Relaxed structures from a DFT study of these cases:
- a 2-atom Ag cluster on α-cristobalite SiO2(101) with 4.9 single silanols per nm²
- a single Ag adatom on α-cristobalite SiO2(101) with 4.9 single silanols per nm²
- a 3-atom Ag cluster on α-cristobalite SiO2(101) with 4.9 single silanols per nm²
- a 4-atom Ag cluster on α-cristobalite SiO2(101) with 4.9 single silanols per nm²
- a 5-atom Ag cluster on α-cristobalite SiO2(101) with 4.9 single silanols per nm²
- a 6-atom Ag cluster on α-cristobalite SiO2(101) with 4.9 single silanols per nm²

They can include metastable forms and reference structures, such as a clean host or a free molecule. Learned potentials proposed many of the starting structures, and made any amorphous part.

A slab (Ag6H16O64Si32), relaxed in r2SCAN+rVV10 with the first 40 atoms held:
118
Lattice="12.8567 0 0 -2.0524 12.6918 0 0 0 26.8" pbc="T T F"
H 7.08 2.814 2
H 3.353 5.987 2
H -0.375 9.16 2
H 8.755 12.333 2
H 1.73 0.184 2.474
H 10.859 3.357 2.474
H 7.132 6.53 2.474
H 3.405 9.703 2.474
O 5.86 1.102 3.332
O 2.133 4.275 3.332
O 11.262 7.448 3.332
O 7.535 10.621 3.332
Si 6.589 2.542 3.355
Si 2.862 5.715 3.355
Si -0.866 8.888 3.355
Si 8.264 12.061 3.355
Si 2.254 0.294 3.843
O 9.267 0.518 3.774
Si 11.383 3.467 3.843
O 5.539 3.691 3.774
Si 7.656 6.64 3.843
O 1.812 6.864 3.774
Si 3.929 9.813 3.843
O 10.941 10.037 3.774
O 0 2.816 3.898
O 9.129 5.989 3.898
O 5.402 9.162 3.898
O 1.675 12.335 3.898
Si 5.232 0.017 4.345
O 2.383 1.84 4.29
Si 1.505 3.19 4.345
O 11.512 5.013 4.29
Si 10.634 6.363 4.345
O 7.785 8.186 4.29
Si 6.907 9.536 4.345
O 4.058 11.359 4.29
O 7.806 2.578 4.414
O 4.078 5.75 4.414
O 0.351 8.923 4.414
O 9.48 12.096 4.414
Si 1.649 8.067 4.844
Si 9.104 1.718 4.856
O 10.407 2.675 4.867
Si 5.375 4.891 4.854
O 6.682 5.843 4.867
O 2.954 9.019 4.866
Si 10.78 11.238 4.856
O -0.774 12.195 4.864
O 5.252 0.658 5.826
O 1.524 3.832 5.825
O 10.683 6.972 5.839
O 6.939 10.163 5.833
O 1.424 7.486 6.33
O 8.901 1.156 6.358
O 5.159 4.325 6.352
O 10.598 10.671 6.358
O 0.079 2.143 7.226
O 5.483 8.49 7.226
O 1.76 11.674 7.242
Si 4.594 0.4 7.274
Si 0.855 3.563 7.263
O 9.156 5.354 7.261
Si 9.994 6.744 7.272
Si 6.277 9.901 7.28
O 3.572 1.601 7.626
O -0.181 4.759 7.607
O 9.018 7.984 7.581
O 5.263 11.111 7.623
Si 1.939 7.693 7.847
Si 9.377 1.348 7.896
Si 5.636 4.521 7.888
Si 11.081 10.871 7.895
O 3.393 7.023 8.027
O 10.855 0.745 8.114
O 7.102 3.877 8.099
O -0.302 10.257 8.125
O 2.087 9.25 8.239
O 9.477 2.915 8.296
O 5.766 6.081 8.288
Si 4.919 7.459 8.345
O -1.67 12.436 8.286
O 5.76 0.411 8.396
Si 12.399 1.119 8.373
O 2.009 3.588 8.393
Si 8.637 4.287 8.365
O 11.115 6.679 8.443
O 7.429 9.895 8.42
Si 1.248 10.625 8.376
Si -0.36 5.895 8.744
O 8.342 0.549 8.847
Si 3.328 2.729 8.765
O 4.596 3.731 8.845
O 0.864 6.942 8.797
Si 8.779 9.07 8.766
O 10.035 10.084 8.842
Si 5.023 12.234 8.767
O 5.116 8.265 9.739
O -0.279 1.838 9.825
O 1.47 11.291 9.844
O 8.851 4.925 9.863
H 9.079 5.862 9.944
H 0.611 1.833 10.201
O 2.976 2.035 10.193
O -0.387 5.211 10.231
O 8.639 8.247 10.158
H 2.355 11.202 10.223
O 4.675 11.528 10.19
H 12.13 4.311 10.311
H 3.387 1.19 10.402
H 5.044 10.655 10.376
H 4.88 7.825 10.578
H 7.797 8.245 10.63
Ag 1.732 5.747 11.319
Ag 6.967 5.135 11.415
Ag 4.322 5.262 11.622
Ag 3.213 7.573 12.535
Ag 5.937 7.139 12.788
Ag 4.864 9.507 13.314

A slab (Ag6H16O64Si32), relaxed in r2SCAN+rVV10 with the first 40 atoms held:
118
Lattice="12.8567 0 0 -2.0524 12.6918 0 0 0 26.8" pbc="T T F"
H 7.08 2.814 2
H 3.353 5.987 2
H -0.375 9.16 2
H 8.755 12.333 2
H 1.73 0.184 2.474
H 10.859 3.357 2.474
H 7.132 6.53 2.474
H 3.405 9.703 2.474
O 5.86 1.102 3.332
O 2.133 4.275 3.332
O 11.262 7.448 3.332
O 7.535 10.621 3.332
Si 6.589 2.542 3.355
Si 2.862 5.715 3.355
Si -0.866 8.888 3.355
Si 8.264 12.061 3.355
Si 2.254 0.294 3.843
O 9.267 0.518 3.774
Si 11.383 3.467 3.843
O 5.539 3.691 3.774
Si 7.656 6.64 3.843
O 1.812 6.864 3.774
Si 3.929 9.813 3.843
O 10.941 10.037 3.774
O 0 2.816 3.898
O 9.129 5.989 3.898
O 5.402 9.162 3.898
O 1.675 12.335 3.898
Si 5.232 0.017 4.345
O 2.383 1.84 4.29
Si 1.505 3.19 4.345
O 11.512 5.013 4.29
Si 10.634 6.363 4.345
O 7.785 8.186 4.29
Si 6.907 9.536 4.345
O 4.058 11.359 4.29
O 7.806 2.578 4.414
O 4.078 5.75 4.414
O 0.351 8.923 4.414
O 9.48 12.096 4.414
Si 1.647 8.068 4.842
Si 10.781 11.24 4.848
Si 9.103 1.717 4.853
O 10.407 2.672 4.865
Si 5.377 4.892 4.857
O 6.681 5.846 4.864
O 2.955 9.015 4.866
O -0.774 12.195 4.863
O 5.299 0.665 5.814
O 1.51 3.828 5.828
O 10.655 6.969 5.848
O 6.942 10.161 5.837
O 8.902 1.12 6.341
O 1.393 7.505 6.331
O 10.607 10.656 6.344
O 5.175 4.333 6.36
Si 4.618 0.374 7.236
O 0.061 2.152 7.238
O 5.547 8.438 7.218
O 1.81 11.635 7.174
Si 0.857 3.559 7.275
O 9.249 5.292 7.291
Si 10.033 6.706 7.316
Si 6.305 9.868 7.29
O 3.563 1.553 7.545
O -0.142 4.768 7.659
O 9.026 7.914 7.689
O 5.267 11.049 7.668
Si 1.965 7.689 7.829
Si 9.396 1.306 7.873
Si 5.653 4.481 7.903
O 3.418 7.009 7.92
Si -1.736 10.873 7.863
O 10.869 0.681 8.081
O 7.133 3.869 8.092
O -0.263 10.254 8.091
O 2.121 9.242 8.244
O -1.628 12.436 8.242
O 9.506 2.863 8.264
Si 4.924 7.426 8.322
Si 1.286 10.62 8.33
O 5.766 0.388 8.375
Si 12.4 1.095 8.362
O 2.036 3.547 8.382
Si 8.675 4.243 8.39
O 5.744 6.034 8.355
O 11.201 6.717 8.444
O 7.462 9.866 8.425
Si 3.338 2.653 8.711
O 8.36 0.511 8.831
O 4.621 3.627 8.815
Si -0.297 5.915 8.79
O 0.952 6.933 8.833
Si 8.823 9.082 8.79
O 10.086 10.088 8.825
Si 5.029 12.22 8.763
O 5.007 8.27 9.712
O 12.548 1.757 9.838
O 8.956 4.922 9.833
O 1.501 11.346 9.778
H 3.264 0.921 10.149
O 2.96 1.838 10.081
H 2.396 11.293 10.145
H 0.586 1.817 10.195
O 4.659 11.569 10.214
O -0.3 5.282 10.297
O 8.632 8.463 10.298
H 5.054 10.714 10.42
H 11.936 4.57 10.486
H 4.936 7.742 10.537
H 8.306 4.809 10.555
H 9.453 8.238 10.746
Ag 2.076 5.181 11.316
Ag 7.032 6.851 11.481
Ag 6.128 1.723 11.856
Ag 3.991 3.37 11.941
Ag 4.506 6.022 12.01
Ag 6.583 4.309 12.137

A slab (Ag6H16O64Si32), relaxed in r2SCAN+rVV10 with the first 40 atoms held:
118
Lattice="12.8567 0 0 -2.0524 12.6918 0 0 0 26.8" pbc="T T F"
H 7.08 2.814 2
H 3.353 5.987 2
H -0.375 9.16 2
H 8.755 12.333 2
H 1.73 0.184 2.474
H 10.859 3.357 2.474
H 7.132 6.53 2.474
H 3.405 9.703 2.474
O 5.86 1.102 3.332
O 2.133 4.275 3.332
O 11.262 7.448 3.332
O 7.535 10.621 3.332
Si 6.589 2.542 3.355
Si 2.862 5.715 3.355
Si -0.866 8.888 3.355
Si 8.264 12.061 3.355
Si 2.254 0.294 3.843
O 9.267 0.518 3.774
Si 11.383 3.467 3.843
O 5.539 3.691 3.774
Si 7.656 6.64 3.843
O 1.812 6.864 3.774
Si 3.929 9.813 3.843
O 10.941 10.037 3.774
O 0 2.816 3.898
O 9.129 5.989 3.898
O 5.402 9.162 3.898
O 1.675 12.335 3.898
Si 5.232 0.017 4.345
O 2.383 1.84 4.29
Si 1.505 3.19 4.345
O 11.512 5.013 4.29
Si 10.634 6.363 4.345
O 7.785 8.186 4.29
Si 6.907 9.536 4.345
O 4.058 11.359 4.29
O 7.806 2.578 4.414
O 4.078 5.75 4.414
O 0.351 8.923 4.414
O 9.48 12.096 4.414
Si 9.102 1.719 4.848
Si 5.376 4.89 4.848
Si 10.776 11.241 4.845
O 10.409 2.67 4.866
O 6.679 5.847 4.865
Si 1.65 8.065 4.856
O 2.955 9.018 4.864
O -0.772 12.187 4.867
O 5.253 0.671 5.825
O 1.6 3.805 5.823
O 10.662 6.985 5.836
O 6.937 10.147 5.847
O 8.88 1.138 6.339
O 5.183 4.283 6.331
O 10.527 10.681 6.336
O 1.462 7.506 6.362
O 0.139 2.127 7.235
O 9.262 5.262 7.238
O 1.855 11.618 7.195
Si 4.65 0.364 7.289
Si 0.936 3.536 7.259
Si 10.041 6.679 7.291
O 5.574 8.438 7.282
Si 6.351 9.854 7.323
O -0.096 4.752 7.513
O 3.605 1.515 7.729
O 9.026 7.87 7.691
O 5.314 11.025 7.732
Si 9.454 1.301 7.841
Si 5.71 4.457 7.85
Si -1.742 10.854 7.83
Si 1.969 7.66 7.894
O -0.277 10.189 7.889
O 10.921 0.648 7.952
O 7.182 3.817 8.029
O 3.448 7.038 8.071
O 5.836 6.013 8.242
Si 12.436 1.073 8.336
O 9.59 2.855 8.267
Si 8.711 4.211 8.348
O 2.061 9.219 8.331
Si 1.227 10.607 8.291
O -1.612 12.398 8.283
O 5.85 0.353 8.372
O 2.082 3.541 8.396
O 11.213 6.659 8.406
Si 4.998 7.384 8.365
O 7.534 9.85 8.43
Si -0.302 5.808 8.718
O 8.446 0.521 8.843
Si 3.41 2.706 8.817
O 4.679 3.701 8.828
O 0.948 6.826 8.837
Si 8.882 9.043 8.796
O 10.141 10.046 8.834
Si 5.117 12.225 8.789
O 1.306 11.454 9.68
O 12.579 1.691 9.826
O 8.824 4.874 9.83
O 5.274 8.053 9.822
H -0.424 2.638 9.956
O -0.548 4.869 10.031
H 9.706 4.904 10.218
O 3.257 2.147 10.331
O 8.879 8.416 10.31
O 4.906 11.567 10.282
H 2.836 1.288 10.433
H 8.253 7.706 10.49
H 1.239 10.945 10.513
H 4.737 7.743 10.574
H -0.124 5.157 10.869
H 5.334 12.021 11.011
Ag 3.366 9.796 11.182
Ag 11.171 8.223 11.381
Ag 0.802 9.129 11.805
Ag 2.785 7.32 12.006
Ag 2.076 4.764 12.085
Ag 0.156 6.616 12.53

A slab (Ag6H16O64Si32), relaxed in r2SCAN+rVV10 with the first 40 atoms held:
118
Lattice="12.8567 0 0 -2.0524 12.6918 0 0 0 26.8" pbc="T T F"
H 7.08 2.814 2
H 3.353 5.987 2
H -0.375 9.16 2
H 8.755 12.333 2
H 1.73 0.184 2.474
H 10.859 3.357 2.474
H 7.132 6.53 2.474
H 3.405 9.703 2.474
O 5.86 1.102 3.332
O 2.133 4.275 3.332
O 11.262 7.448 3.332
O 7.535 10.621 3.332
Si 6.589 2.542 3.355
Si 2.862 5.715 3.355
Si -0.866 8.888 3.355
Si 8.264 12.061 3.355
Si 2.254 0.294 3.843
O 9.267 0.518 3.774
Si 11.383 3.467 3.843
O 5.539 3.691 3.774
Si 7.656 6.64 3.843
O 1.812 6.864 3.774
Si 3.929 9.813 3.843
O 10.941 10.037 3.774
O 0 2.816 3.898
O 9.129 5.989 3.898
O 5.402 9.162 3.898
O 1.675 12.335 3.898
Si 5.232 0.017 4.345
O 2.383 1.84 4.29
Si 1.505 3.19 4.345
O 11.512 5.013 4.29
Si 10.634 6.363 4.345
O 7.785 8.186 4.29
Si 6.907 9.536 4.345
O 4.058 11.359 4.29
O 7.806 2.578 4.414
O 4.078 5.75 4.414
O 0.351 8.923 4.414
O 9.48 12.096 4.414
Si 1.648 8.068 4.843
Si 9.104 1.717 4.852
O 10.406 2.674 4.865
Si 5.376 4.892 4.856
O 6.681 5.844 4.864
O 2.953 9.017 4.865
Si 10.781 11.24 4.854
O -0.774 12.195 4.862
O 5.252 0.652 5.828
O 1.545 3.832 5.821
O 6.947 10.173 5.825
O 10.651 6.963 5.852
O 8.903 1.13 6.344
O 1.403 7.492 6.327
O 5.175 4.327 6.358
O 10.605 10.678 6.357
O 0.072 2.138 7.187
Si 0.858 3.551 7.244
O 5.481 8.482 7.173
Si 4.601 0.393 7.279
O 9.144 5.337 7.273
Si 9.976 6.731 7.297
Si 6.276 9.894 7.264
O 1.765 11.668 7.251
O 3.582 1.597 7.629
O -0.179 4.748 7.57
O 5.253 11.098 7.605
O 9.013 7.965 7.659
Si 1.923 7.685 7.844
Si 9.378 1.325 7.88
Si 5.623 4.529 7.903
Si 11.083 10.885 7.893
O 3.382 7.021 7.992
O 10.862 0.74 8.108
O -0.305 10.266 8.133
O 7.084 3.885 8.154
O 9.471 2.897 8.252
O 5.748 6.093 8.291
Si 4.903 7.474 8.306
O 2.068 9.237 8.251
O -1.656 12.451 8.282
O 5.769 0.402 8.398
Si 12.404 1.127 8.35
O 1.994 3.567 8.392
Si 8.63 4.263 8.37
O 7.42 9.889 8.404
Si 1.246 10.622 8.385
O 11.107 6.629 8.463
Si -0.355 5.856 8.732
O 8.349 0.526 8.834
Si 3.321 2.721 8.768
O 4.574 3.741 8.848
O 0.855 6.918 8.791
Si 8.775 9.098 8.808
O 10.026 10.119 8.834
Si 5.028 12.213 8.759
O 5.075 8.334 9.668
O -0.259 1.879 9.788
O 8.824 4.889 9.876
O 1.474 11.287 9.852
H 9.593 5.448 10.043
H 0.625 1.82 10.177
O 2.965 2.015 10.188
H -0.538 4.152 10.186
O -0.41 5.112 10.191
H 2.354 11.18 10.238
O 4.702 11.493 10.179
O 8.673 8.438 10.276
H 5.016 10.586 10.301
H 3.37 1.164 10.388
H 4.875 7.92 10.529
H 7.827 8.121 10.623
Ag 1.783 5.65 11.29
Ag 7.063 5.592 11.353
Ag 4.406 5.428 11.616
Ag 3.079 7.661 12.442
Ag 5.831 7.482 12.724
Ag 4.538 9.783 13.071

A slab (Ag6H16O64Si32), relaxed in r2SCAN+rVV10 with the first 40 atoms held:
118
Lattice="12.8567 0 0 -2.0524 12.6918 0 0 0 26.8" pbc="T T F"
H 7.08 2.814 2
H 3.353 5.987 2
H -0.375 9.16 2
H 8.755 12.333 2
H 1.73 0.184 2.474
H 10.859 3.357 2.474
H 7.132 6.53 2.474
H 3.405 9.703 2.474
O 5.86 1.102 3.332
O 2.133 4.275 3.332
O 11.262 7.448 3.332
O 7.535 10.621 3.332
Si 6.589 2.542 3.355
Si 2.862 5.715 3.355
Si -0.866 8.888 3.355
Si 8.264 12.061 3.355
Si 2.254 0.294 3.843
O 9.267 0.518 3.774
Si 11.383 3.467 3.843
O 5.539 3.691 3.774
Si 7.656 6.64 3.843
O 1.812 6.864 3.774
Si 3.929 9.813 3.843
O 10.941 10.037 3.774
O 0 2.816 3.898
O 9.129 5.989 3.898
O 5.402 9.162 3.898
O 1.675 12.335 3.898
Si 5.232 0.017 4.345
O 2.383 1.84 4.29
Si 1.505 3.19 4.345
O 11.512 5.013 4.29
Si 10.634 6.363 4.345
O 7.785 8.186 4.29
Si 6.907 9.536 4.345
O 4.058 11.359 4.29
O 7.806 2.578 4.414
O 4.078 5.75 4.414
O 0.351 8.923 4.414
O 9.48 12.096 4.414
Si 1.649 8.067 4.843
Si 9.104 1.717 4.852
O 10.406 2.675 4.865
Si 5.376 4.891 4.854
O 6.681 5.843 4.864
O 2.953 9.018 4.864
Si 10.781 11.24 4.854
O -0.774 12.195 4.862
O 5.249 0.656 5.827
O 1.543 3.833 5.821
O 10.654 6.966 5.849
O 6.939 10.17 5.827
O 8.905 1.131 6.344
O 1.414 7.487 6.327
O 5.174 4.322 6.354
O 10.604 10.679 6.357
O 0.079 2.136 7.19
Si 0.859 3.552 7.246
O 5.479 8.492 7.202
Si 4.602 0.4 7.279
O 9.146 5.34 7.268
Si 9.975 6.736 7.293
Si 6.276 9.902 7.272
O 1.771 11.672 7.253
O 3.579 1.601 7.632
O -0.181 4.747 7.572
O 9.011 7.97 7.648
O 5.258 11.109 7.617
Si 1.931 7.684 7.844
Si 9.384 1.328 7.878
Si 5.63 4.523 7.895
Si 11.089 10.881 7.892
O 3.389 7.019 8.007
O 10.867 0.739 8.103
O 7.09 3.874 8.138
O -0.297 10.264 8.123
O 9.483 2.901 8.246
O 2.076 9.238 8.243
O 5.761 6.086 8.279
Si 4.912 7.465 8.323
O -1.654 12.447 8.285
O 5.771 0.418 8.394
Si 12.409 1.124 8.351
O 1.997 3.574 8.391
Si 8.633 4.262 8.359
O 7.429 9.901 8.404
Si 1.253 10.622 8.382
O 11.107 6.638 8.457
Si -0.357 5.861 8.728
O 8.354 0.537 8.837
Si 3.322 2.727 8.769
O 4.58 3.741 8.845
O 0.856 6.921 8.787
Si 8.778 9.097 8.803
O 10.038 10.108 8.835
Si 5.028 12.23 8.765
O 5.099 8.29 9.705
O -0.26 1.876 9.79
O 8.812 4.885 9.868
O 1.475 11.276 9.854
H 9.572 5.454 10.044
H 0.621 1.811 10.186
O 2.969 2.033 10.196
H -0.533 4.164 10.191
O -0.419 5.126 10.193
H 2.36 11.184 10.232
O 4.681 11.53 10.19
O 8.662 8.426 10.266
H 3.405 1.206 10.424
H 5.059 10.663 10.384
H 4.903 7.846 10.552
H 7.798 8.144 10.597
Ag 7.021 5.487 11.343
Ag 1.75 5.714 11.298
Ag 4.367 5.392 11.61
Ag 3.117 7.638 12.507
Ag 5.858 7.362 12.79
Ag 4.632 9.657 13.325

A slab (Ag6H16O64Si32), relaxed in PBEsol with the first 40 atoms held:
118
Lattice="12.8567 0 0 -2.0524 12.6918 0 0 0 26.8" pbc="T T F"
H 7.08 2.814 2
H 3.353 5.987 2
H -0.375 9.16 2
H 8.755 12.333 2
H 1.73 0.184 2.474
H 10.859 3.357 2.474
H 7.132 6.53 2.474
H 3.405 9.703 2.474
O 5.86 1.102 3.332
O 2.133 4.275 3.332
O 11.262 7.448 3.332
O 7.535 10.621 3.332
Si 6.589 2.542 3.355
Si 2.862 5.715 3.355
Si -0.866 8.888 3.355
Si 8.264 12.061 3.355
Si 2.254 0.294 3.843
O 9.267 0.518 3.774
Si 11.383 3.467 3.843
O 5.539 3.691 3.774
Si 7.656 6.64 3.843
O 1.812 6.864 3.774
Si 3.929 9.813 3.843
O 10.941 10.037 3.774
O 0 2.816 3.898
O 9.129 5.989 3.898
O 5.402 9.162 3.898
O 1.675 12.335 3.898
Si 5.232 0.017 4.345
O 2.383 1.84 4.29
Si 1.505 3.19 4.345
O 11.512 5.013 4.29
Si 10.634 6.363 4.345
O 7.785 8.186 4.29
Si 6.907 9.536 4.345
O 4.058 11.359 4.29
O 7.806 2.578 4.414
O 4.078 5.75 4.414
O 0.351 8.923 4.414
O 9.48 12.096 4.414
Si 9.105 1.716 4.873
O 10.414 2.672 4.881
Si 5.377 4.892 4.869
O 6.689 5.843 4.881
Si 1.649 8.067 4.853
O 2.962 9.015 4.883
Si 10.785 11.239 4.863
O -0.768 12.199 4.879
O 5.279 0.668 5.825
O 1.517 3.819 5.842
O 6.986 10.156 5.842
O 10.651 6.94 5.87
O 1.38 7.509 6.348
O 8.9 1.147 6.383
O 5.148 4.36 6.385
O 10.627 10.666 6.374
O 5.544 8.433 7.199
O 1.775 11.652 7.204
Si 4.613 0.382 7.266
O 0.036 2.152 7.258
Si 0.858 3.551 7.294
Si 6.316 9.86 7.283
O 9.255 5.267 7.368
Si 10.036 6.687 7.351
O 3.575 1.574 7.61
O 5.266 11.053 7.599
O -0.141 4.775 7.668
O 9.028 7.909 7.707
Si 1.957 7.708 7.85
Si 9.365 1.303 7.94
Si 5.629 4.518 7.933
O 3.411 7.014 7.939
Si -1.742 10.886 7.912
O 7.099 3.873 8.11
O 10.851 0.694 8.156
O -0.269 10.271 8.193
Si 4.915 7.461 8.342
O 2.129 9.262 8.269
O -1.64 12.452 8.307
O 5.775 0.384 8.397
Si 12.388 1.118 8.418
O 9.456 2.852 8.395
O 2.017 3.544 8.429
O 5.748 6.07 8.41
Si 1.291 10.645 8.394
Si 8.631 4.247 8.479
O 11.201 6.719 8.495
O 7.444 9.859 8.456
Si 3.341 2.676 8.781
Si -0.286 5.911 8.819
Si 8.81 9.071 8.821
Si 5.013 12.158 8.765
O 8.346 0.456 8.886
O 4.602 3.686 8.878
O 0.947 6.957 8.872
O 10.067 10.094 8.865
O 4.98 8.359 9.714
O 1.576 11.358 9.842
O -0.286 1.81 9.886
O 8.844 4.928 9.938
H 2.52 11.323 10.124
O 4.605 11.371 10.144
H 0.631 1.83 10.225
O 2.995 1.898 10.187
H 4.849 10.418 10.151
H 3.319 0.977 10.266
O -0.275 5.258 10.329
O 8.613 8.435 10.331
H 12.117 4.408 10.448
H 8.113 4.928 10.603
H 4.963 7.819 10.56
H 9.426 8.038 10.691
Ag 1.978 5.342 11.368
Ag 6.951 6.976 11.57
Ag 4.399 6.204 12
Ag 3.833 3.591 12.178
Ag 6.435 4.541 12.471
Ag 5.802 2.078 13.104

A slab (Ag6H16O64Si32), relaxed in rev-vdW-DF2 with the first 40 atoms held:
118
Lattice="12.8567 0 0 -2.0524 12.6918 0 0 0 26.8" pbc="T T F"
H 7.08 2.814 2
H 3.353 5.987 2
H -0.375 9.16 2
H 8.755 12.333 2
H 1.73 0.184 2.474
H 10.859 3.357 2.474
H 7.132 6.53 2.474
H 3.405 9.703 2.474
O 5.86 1.102 3.332
O 2.133 4.275 3.332
O 11.262 7.448 3.332
O 7.535 10.621 3.332
Si 6.589 2.542 3.355
Si 2.862 5.715 3.355
Si -0.866 8.888 3.355
Si 8.264 12.061 3.355
Si 2.254 0.294 3.843
O 9.267 0.518 3.774
Si 11.383 3.467 3.843
O 5.539 3.691 3.774
Si 7.656 6.64 3.843
O 1.812 6.864 3.774
Si 3.929 9.813 3.843
O 10.941 10.037 3.774
O 0 2.816 3.898
O 9.129 5.989 3.898
O 5.402 9.162 3.898
O 1.675 12.335 3.898
Si 5.232 0.017 4.345
O 2.383 1.84 4.29
Si 1.505 3.19 4.345
O 11.512 5.013 4.29
Si 10.634 6.363 4.345
O 7.785 8.186 4.29
Si 6.907 9.536 4.345
O 4.058 11.359 4.29
O 7.806 2.578 4.414
O 4.078 5.75 4.414
O 0.351 8.923 4.414
O 9.48 12.096 4.414
Si 9.103 1.712 4.875
O 10.414 2.673 4.891
Si 5.377 4.888 4.876
O 6.689 5.846 4.891
Si 1.648 8.063 4.861
O 2.963 9.015 4.892
Si 10.783 11.236 4.867
O -0.767 12.197 4.889
O 5.298 0.671 5.826
O 1.509 3.835 5.839
O 6.962 10.165 5.846
O 10.646 6.975 5.86
O 8.89 1.108 6.37
O 5.161 4.326 6.388
O 1.381 7.488 6.354
O 10.604 10.639 6.367
O 5.556 8.427 7.232
O 1.812 11.63 7.203
Si 4.622 0.38 7.263
O 0.063 2.146 7.268
Si 0.856 3.567 7.299
O 9.26 5.278 7.333
Si 10.027 6.713 7.341
Si 6.308 9.87 7.3
O 3.556 1.561 7.581
O 5.248 11.053 7.648
O -0.161 4.774 7.686
O 8.997 7.917 7.719
Si 9.404 1.277 7.911
Si 5.664 4.469 7.936
O 3.434 6.962 7.928
Si 1.98 7.668 7.855
Si -1.719 10.856 7.893
O 10.883 0.631 8.098
O 7.141 3.823 8.112
O -0.247 10.207 8.119
O 9.539 2.84 8.317
O 2.169 9.229 8.269
O -1.58 12.428 8.272
O 5.773 0.406 8.415
Si 12.414 1.077 8.4
O 2.038 3.575 8.418
Si 8.685 4.219 8.437
O 5.788 6.026 8.406
Si 4.938 7.413 8.351
Si 1.305 10.602 8.37
O 11.202 6.755 8.476
O 7.45 9.89 8.466
Si 3.336 2.662 8.761
Si -0.305 5.922 8.834
Si 8.813 9.089 8.837
Si 5.023 12.194 8.793
O 8.371 0.479 8.889
O 4.631 3.637 8.884
O 0.968 6.926 8.886
O 10.094 10.089 8.873
O 4.991 8.265 9.753
O 1.515 11.32 9.835
O 12.54 1.73 9.894
O 8.938 4.893 9.901
H 3.259 0.935 10.223
O 2.954 1.862 10.151
H 2.428 11.273 10.188
O 4.636 11.476 10.221
H 0.587 1.796 10.257
H 4.972 10.567 10.346
O -0.341 5.293 10.353
O 8.624 8.483 10.361
H 11.858 4.599 10.538
H 8.262 4.8 10.609
H 4.95 7.728 10.585
H 9.462 8.274 10.809
Ag 2 5.236 11.551
Ag 7.001 6.947 11.757
Ag 3.939 3.424 12.157
Ag 4.447 6.108 12.223
Ag 6.08 1.77 12.361
Ag 6.559 4.386 12.412

A slab (Ag6H16O64Si32), relaxed in PBEsol with the first 40 atoms held:
118
Lattice="12.8567 0 0 -2.0524 12.6918 0 0 0 26.8" pbc="T T F"
H 7.08 2.814 2
H 3.353 5.987 2
H -0.375 9.16 2
H 8.755 12.333 2
H 1.73 0.184 2.474
H 10.859 3.357 2.474
H 7.132 6.53 2.474
H 3.405 9.703 2.474
O 5.86 1.102 3.332
O 2.133 4.275 3.332
O 11.262 7.448 3.332
O 7.535 10.621 3.332
Si 6.589 2.542 3.355
Si 2.862 5.715 3.355
Si -0.866 8.888 3.355
Si 8.264 12.061 3.355
Si 2.254 0.294 3.843
O 9.267 0.518 3.774
Si 11.383 3.467 3.843
O 5.539 3.691 3.774
Si 7.656 6.64 3.843
O 1.812 6.864 3.774
Si 3.929 9.813 3.843
O 10.941 10.037 3.774
O 0 2.816 3.898
O 9.129 5.989 3.898
O 5.402 9.162 3.898
O 1.675 12.335 3.898
Si 5.232 0.017 4.345
O 2.383 1.84 4.29
Si 1.505 3.19 4.345
O 11.512 5.013 4.29
Si 10.634 6.363 4.345
O 7.785 8.186 4.29
Si 6.907 9.536 4.345
O 4.058 11.359 4.29
O 7.806 2.578 4.414
O 4.078 5.75 4.414
O 0.351 8.923 4.414
O 9.48 12.096 4.414
Si 9.106 1.717 4.871
O 10.412 2.676 4.881
Si 5.375 4.89 4.87
O 6.688 5.842 4.88
Si 1.651 8.067 4.856
O 2.961 9.018 4.881
Si 10.785 11.24 4.869
O -0.767 12.197 4.878
O 5.263 0.665 5.828
O 1.546 3.833 5.828
O 6.943 10.145 5.846
O 10.659 6.942 5.871
O 8.91 1.158 6.385
O 5.146 4.342 6.383
O 1.401 7.509 6.354
O 10.614 10.696 6.388
O 0.039 2.145 7.195
O 1.765 11.663 7.234
Si 4.595 0.398 7.274
Si 0.844 3.555 7.251
O 9.1 5.337 7.289
Si 9.97 6.716 7.319
O 5.454 8.48 7.259
Si 6.272 9.886 7.296
O 3.555 1.597 7.605
O -0.187 4.769 7.566
O 5.254 11.111 7.609
O 9.026 7.979 7.665
Si 9.353 1.352 7.942
Si 5.579 4.525 7.942
Si 1.899 7.708 7.887
Si 11.077 10.914 7.937
O 3.351 7.024 8.066
O 10.842 0.778 8.207
O 7.041 3.867 8.181
O -0.304 10.306 8.21
O 2.061 9.261 8.309
O -1.673 12.481 8.343
O 5.756 0.428 8.406
Si 12.394 1.169 8.407
O 9.432 2.922 8.351
O 1.975 3.572 8.411
Si 8.576 4.291 8.419
O 5.715 6.084 8.372
Si 4.873 7.476 8.405
O 7.417 9.891 8.446
Si 1.257 10.665 8.425
O 11.068 6.586 8.527
Si 3.287 2.689 8.78
Si -0.361 5.84 8.77
O 0.812 6.952 8.831
Si 8.78 9.093 8.838
Si 5.001 12.212 8.778
O 8.328 0.525 8.892
O 4.541 3.715 8.895
O 10.026 10.13 8.88
O -0.207 1.954 9.829
O 5.043 8.314 9.794
O 8.73 4.975 9.914
O 1.538 11.387 9.867
H 9.432 5.648 10.015
H 0.717 1.889 10.16
O 2.895 1.928 10.174
H -0.452 4.079 10.177
O -0.36 5.059 10.22
H 2.472 11.337 10.173
O 4.6 11.462 10.175
H 3.226 1.014 10.285
O 8.683 8.405 10.303
H 4.899 10.535 10.28
H 4.956 7.813 10.647
H 7.814 8.115 10.649
Ag 6.965 5.619 11.378
Ag 1.689 5.68 11.44
Ag 4.318 5.446 11.679
Ag 3.018 7.528 12.784
Ag 5.76 7.396 12.893
Ag 4.448 9.492 13.81
